Relaxed structures: Ta(110) on Zr-ended SrZrO3(010) (orthorhombic perovskite structure)

The metal film is strained to fit the substrate, and the learned potential PET-MAD placed it. DFT then relaxed the substrate's upper half and the film's two nearest planes, with the rest of the film rigid.

The interface (24 O, 8 Sr, 36 Ta and 8 Zr atoms), relaxed in r2SCAN+rVV10:
76
Lattice="5.7761 5.8243 0 -5.7761 5.8243 0 0 0 26.9154" pbc="T T F"
O -2.477 2.742 5.5
O -0.411 5.655 5.5
O 5.365 5.655 5.5
O -2.477 8.567 5.5
Sr -0.1 3.165 5.641
Sr -2.788 6.077 5.641
Sr 2.988 6.077 5.641
Sr -0.1 8.989 5.641
O 1.195 1.72 7.201
O -4.083 4.632 7.201
O 1.693 4.632 7.201
O 1.195 7.544 7.201
Zr 0.006 0.031 7.485
Zr -2.894 2.943 7.485
Zr 2.882 2.943 7.485
Zr 0.007 5.855 7.485
O -1.234 4.157 7.846
O -1.654 7.069 7.846
O 4.122 7.069 7.846
O -1.234 9.982 7.846
Sr -0.019 2.733 9.583
O 2.398 3.003 9.603
Sr 2.891 5.586 9.559
Sr -2.837 5.654 9.559
O -5.288 5.954 9.578
O 0.486 5.965 9.641
Sr -0.046 8.517 9.57
O 2.388 8.929 9.576
O -1.595 7.144 11.098
O 4.097 7.126 11.064
O -1.316 10.038 11.105
O -1.231 4.244 11.154
Zr -2.786 2.936 11.507
Zr 5.67 5.77 11.514
Zr -2.833 8.652 11.6
Zr -0.08 5.84 11.691
O -3.858 4.935 11.914
O 0.951 1.809 11.969
O 1.726 4.631 12.025
O 1.112 7.889 12.006
Ta -3.592 5.225 13.876
Ta 0.678 1.71 13.968
Ta 1.805 4.378 14.022
Ta 0.893 8.378 13.968
Ta -1.451 3.5 14.408
Ta 3.162 6.825 14.404
Ta -0.818 10.572 14.445
Ta -2.191 8.009 14.504
Ta -0.312 5.982 14.65
Ta -3.106 3.142 16.633
Ta -5 5.097 16.629
Ta -1.098 1.249 16.664
Ta 0.156 3.814 16.666
Ta 3.365 4.488 16.68
Ta -1.892 5.721 16.723
Ta 1.452 6.416 16.713
Ta -3.736 7.713 16.678
Ta -0.515 8.346 16.698
Ta 0.452 1.553 19.032
Ta -1.473 3.495 19.032
Ta 1.736 4.142 19.032
Ta -3.399 5.436 19.032
Ta -0.19 6.083 19.032
Ta 3.019 6.73 19.032
Ta -2.115 8.025 19.032
Ta 1.094 8.672 19.032
Ta -0.832 10.613 19.032
Ta -1.153 1.23 21.362
Ta -3.078 3.171 21.362
Ta 0.131 3.818 21.362
Ta 3.34 4.465 21.362
Ta -5.003 5.113 21.362
Ta -1.794 5.76 21.362
Ta 1.415 6.407 21.362
Ta -3.72 7.701 21.362
Ta -0.511 8.348 21.362

The substrate's slab alone (24 O, 8 Sr and 8 Zr atoms), relaxed in r2SCAN+rVV10:
40
Lattice="5.7761 5.8243 0 -5.7761 5.8243 0 0 0 26.9154" pbc="T T F"
O -2.477 2.742 5.5
O -0.411 5.655 5.5
O 5.365 5.655 5.5
O -2.477 8.567 5.5
Sr -0.1 3.165 5.641
Sr -2.788 6.077 5.641
Sr 2.988 6.077 5.641
Sr -0.1 8.989 5.641
O 1.195 1.72 7.201
O -4.083 4.632 7.201
O 1.693 4.632 7.201
O 1.195 7.544 7.201
Zr 0.006 0.031 7.485
Zr -2.894 2.943 7.485
Zr 2.882 2.943 7.485
Zr 0.007 5.855 7.485
O -1.234 4.157 7.846
O -1.654 7.069 7.846
O 4.122 7.069 7.846
O -1.234 9.982 7.846
O 2.471 2.969 9.582
O -5.36 5.88 9.582
O 0.416 5.88 9.582
O 2.47 8.793 9.582
Sr -0.068 2.789 9.712
Sr -2.824 5.703 9.711
Sr 2.952 5.703 9.711
Sr -0.068 8.614 9.712
O -1.372 4.296 11.314
O -1.521 7.209 11.312
O 4.255 7.21 11.313
O -1.372 10.12 11.314
Zr 2.824 2.888 11.531
Zr -5.708 5.801 11.533
Zr 0.068 5.801 11.533
Zr 2.824 8.713 11.531
O 1.32 1.575 11.84
O -4.208 4.484 11.839
O 1.568 4.484 11.839
O 1.32 7.399 11.839

The strained film alone (36 Ta atoms), relaxed in r2SCAN+rVV10:
36
Lattice="5.7761 5.8243 0 -5.7761 5.8243 0 0 0 26.9154" pbc="T T F"
Ta 0.772 1.428 14.077
Ta -1.154 3.37 14.077
Ta 2.055 4.017 14.077
Ta -3.079 5.311 14.077
Ta 0.13 5.958 14.077
Ta 3.339 6.605 14.077
Ta -1.795 7.9 14.077
Ta 1.413 8.547 14.077
Ta -0.512 10.488 14.077
Ta -0.835 1.102 16.368
Ta -2.761 3.043 16.368
Ta 0.448 3.69 16.368
Ta 3.657 4.337 16.368
Ta -4.686 4.985 16.368
Ta -1.477 5.632 16.368
Ta 1.732 6.279 16.368
Ta -3.402 7.573 16.368
Ta -0.194 8.22 16.368
Ta 0.767 1.421 18.709
Ta -1.158 3.363 18.709
Ta 2.051 4.01 18.709
Ta -3.083 5.304 18.709
Ta 0.126 5.951 18.709
Ta 3.335 6.599 18.709
Ta -1.8 7.893 18.709
Ta 1.409 8.54 18.709
Ta -0.516 10.481 18.709
Ta -0.837 1.098 21.04
Ta -2.762 3.039 21.04
Ta 0.446 3.686 21.04
Ta 3.655 4.333 21.04
Ta -4.688 4.981 21.04
Ta -1.479 5.628 21.04
Ta 1.73 6.275 21.04
Ta -3.404 7.569 21.04
Ta -0.195 8.216 21.04
